Relaxed structures: Fm-3m CoSi2(111) on Im-3m W(100)

5 cells of CoSi2(111) on 6 of W(100), with [1-21] along [001]; the film is strained by +1.0% and −2.8% in the plane and +0.9% along its normal. The learned potential PET-MAD placed the film on the substrate, for up to three pairs of terminations. DFT then relaxed up to 6 Å on each side of the interface, with the rest of the substrate held and the rest of the film rigid, and the same atoms of each slab alone.

The interface (20 Co, 40 Si and 48 W atoms), relaxed in r2SCAN+rVV10:
108
Lattice="-6.3177 0 0 -3.1589 -9.4765 0 0 0 38.4" pbc="T T F"
W -7.891 -7.898 7.57
W -4.732 -7.898 7.57
W -7.891 -4.739 7.57
W -4.732 -4.739 7.57
W -4.732 -1.58 7.57
W -1.573 -1.58 7.57
W -6.315 -6.317 8.965
W -3.156 -6.317 8.965
W -6.315 -3.158 8.965
W -3.156 -3.158 8.965
W -6.315 0.001 8.965
W -3.156 0.001 8.965
W -7.897 -7.897 10.616
W -4.738 -7.897 10.616
W -4.738 -4.738 10.616
W -1.579 -4.738 10.616
W -4.738 -1.579 10.616
W -1.579 -1.579 10.616
W -6.318 -6.318 12.159
W -3.159 -6.318 12.159
W -6.318 -3.159 12.159
W -3.159 -3.159 12.159
W -3.159 0 12.159
W 0 0 12.159
W -7.899 -7.897 13.754
W -4.737 -7.904 13.752
W -4.741 -4.737 13.755
W -1.579 -4.731 13.752
W -4.745 -1.579 13.76
W -1.578 -1.58 13.762
W -6.316 -6.317 15.295
W -3.157 -6.316 15.296
W -6.324 -3.155 15.335
W -3.164 -3.155 15.299
W -3.165 -0.004 15.298
W -0.007 0 15.336
W -7.898 -7.889 16.902
W -4.719 -7.894 16.883
W -7.877 -4.741 16.884
W -4.738 -4.744 16.902
W -4.765 -1.577 16.918
W -1.581 -1.581 16.929
W -6.351 -9.439 18.349
W -3.195 -3.194 18.35
W -6.258 -6.358 18.399
W -3.096 -6.275 18.408
W -3.211 -9.417 18.615
W -6.369 -3.21 18.608
Si -4.693 -1.577 19.61
Si -7.902 -7.606 19.849
Si -4.754 -5.031 19.851
Si -4.929 -9.244 20.389
Si -1.771 -3.391 20.386
Co -3.876 -7.236 20.721
Co -7.042 -5.401 20.718
Co -6.712 -1.582 20.934
Co -7.12 -9.348 20.957
Co -3.962 -3.29 20.957
Si -6.03 -7.299 21.666
Si -2.874 -5.334 21.666
Si -9.165 -9.048 21.794
Si -6.007 -3.59 21.793
Si -2.703 -1.58 21.817
Si -3.891 -7.217 23.155
Si -7.052 -5.409 23.153
Si -7.053 -9.163 23.267
Si -3.895 -3.461 23.268
Si -0.676 -1.573 23.275
Co -6.008 -7.261 23.948
Co -2.849 -5.365 23.948
Co -9.194 -9.115 24.021
Co -6.036 -3.514 24.021
Co -2.83 -1.574 24.027
Si -4.997 -9.134 24.812
Si -8.141 -7.24 24.794
Si -4.981 -5.388 24.795
Si -1.838 -3.488 24.811
Si -4.978 -1.575 24.796
Si -9.2 -9.146 26.305
Si -6.041 -7.251 26.305
Si -2.882 -5.355 26.305
Si -6.041 -3.46 26.305
Si -2.882 -1.565 26.305
Co -5.019 -9.146 27.097
Co -8.178 -7.251 27.097
Co -5.019 -5.355 27.097
Co -1.86 -3.46 27.097
Co -5.019 -1.565 27.097
Si -7.149 -9.145 27.892
Si -3.991 -7.25 27.892
Si -7.149 -5.355 27.892
Si -3.991 -3.46 27.892
Si -0.832 -1.564 27.892
Si -5.018 -9.15 29.393
Si -8.176 -7.255 29.393
Si -5.018 -5.36 29.393
Si -1.859 -3.465 29.393
Si -5.018 -1.569 29.393
Co -7.146 -9.152 30.196
Co -3.988 -7.257 30.196
Co -7.146 -5.362 30.196
Co -3.987 -3.466 30.196
Co -0.829 -1.571 30.196
Si -9.275 -9.148 30.831
Si -6.116 -7.253 30.831
Si -2.957 -5.358 30.831
Si -6.116 -3.462 30.831
Si -2.957 -1.567 30.831

The strained slab of Fm-3m CoSi2(111) alone (20 Co and 40 Si atoms), relaxed in r2SCAN+rVV10:
60
Lattice="-6.3177 0 0 -3.1589 -9.4765 0 0 0 24" pbc="T T F"
Si -4.83 -9.173 6.673
Si -7.988 -7.277 6.673
Si -4.83 -5.382 6.673
Si -1.671 -3.487 6.673
Si -4.829 -1.591 6.673
Co -6.963 -9.175 7.371
Co -3.804 -7.28 7.371
Co -6.963 -5.385 7.371
Co -3.804 -3.49 7.371
Co -0.645 -1.594 7.371
Si -9.098 -9.174 8.163
Si -5.939 -7.279 8.163
Si -2.78 -5.383 8.163
Si -5.939 -3.488 8.163
Si -2.78 -1.593 8.163
Si -6.965 -9.166 9.66
Si -3.806 -7.27 9.66
Si -6.965 -5.375 9.66
Si -3.806 -3.48 9.66
Si -0.648 -1.585 9.66
Co -9.099 -9.168 10.463
Co -5.94 -7.273 10.463
Co -2.781 -5.378 10.463
Co -5.94 -3.482 10.463
Co -2.781 -1.587 10.463
Si -4.918 -9.17 11.233
Si -8.076 -7.274 11.233
Si -4.917 -5.379 11.233
Si -1.759 -3.483 11.233
Si -4.917 -1.588 11.233
Si -9.136 -9.159 12.752
Si -5.977 -7.264 12.752
Si -2.818 -5.369 12.752
Si -5.977 -3.473 12.752
Si -2.818 -1.578 12.752
Co -4.956 -9.159 13.544
Co -8.115 -7.264 13.544
Co -4.956 -5.369 13.544
Co -1.797 -3.473 13.544
Co -4.956 -1.578 13.544
Si -7.086 -9.159 14.339
Si -3.927 -7.263 14.339
Si -7.086 -5.368 14.339
Si -3.927 -3.473 14.339
Si -0.768 -1.577 14.339
Si -4.954 -9.164 15.84
Si -8.113 -7.269 15.84
Si -4.954 -5.373 15.84
Si -1.795 -3.478 15.84
Si -4.954 -1.583 15.84
Co -7.083 -9.165 16.643
Co -3.924 -7.27 16.643
Co -7.083 -5.375 16.643
Co -3.924 -3.479 16.643
Co -0.765 -1.584 16.643
Si -9.211 -9.162 17.279
Si -6.053 -7.266 17.279
Si -2.894 -5.371 17.279
Si -6.053 -3.476 17.279
Si -2.894 -1.58 17.279
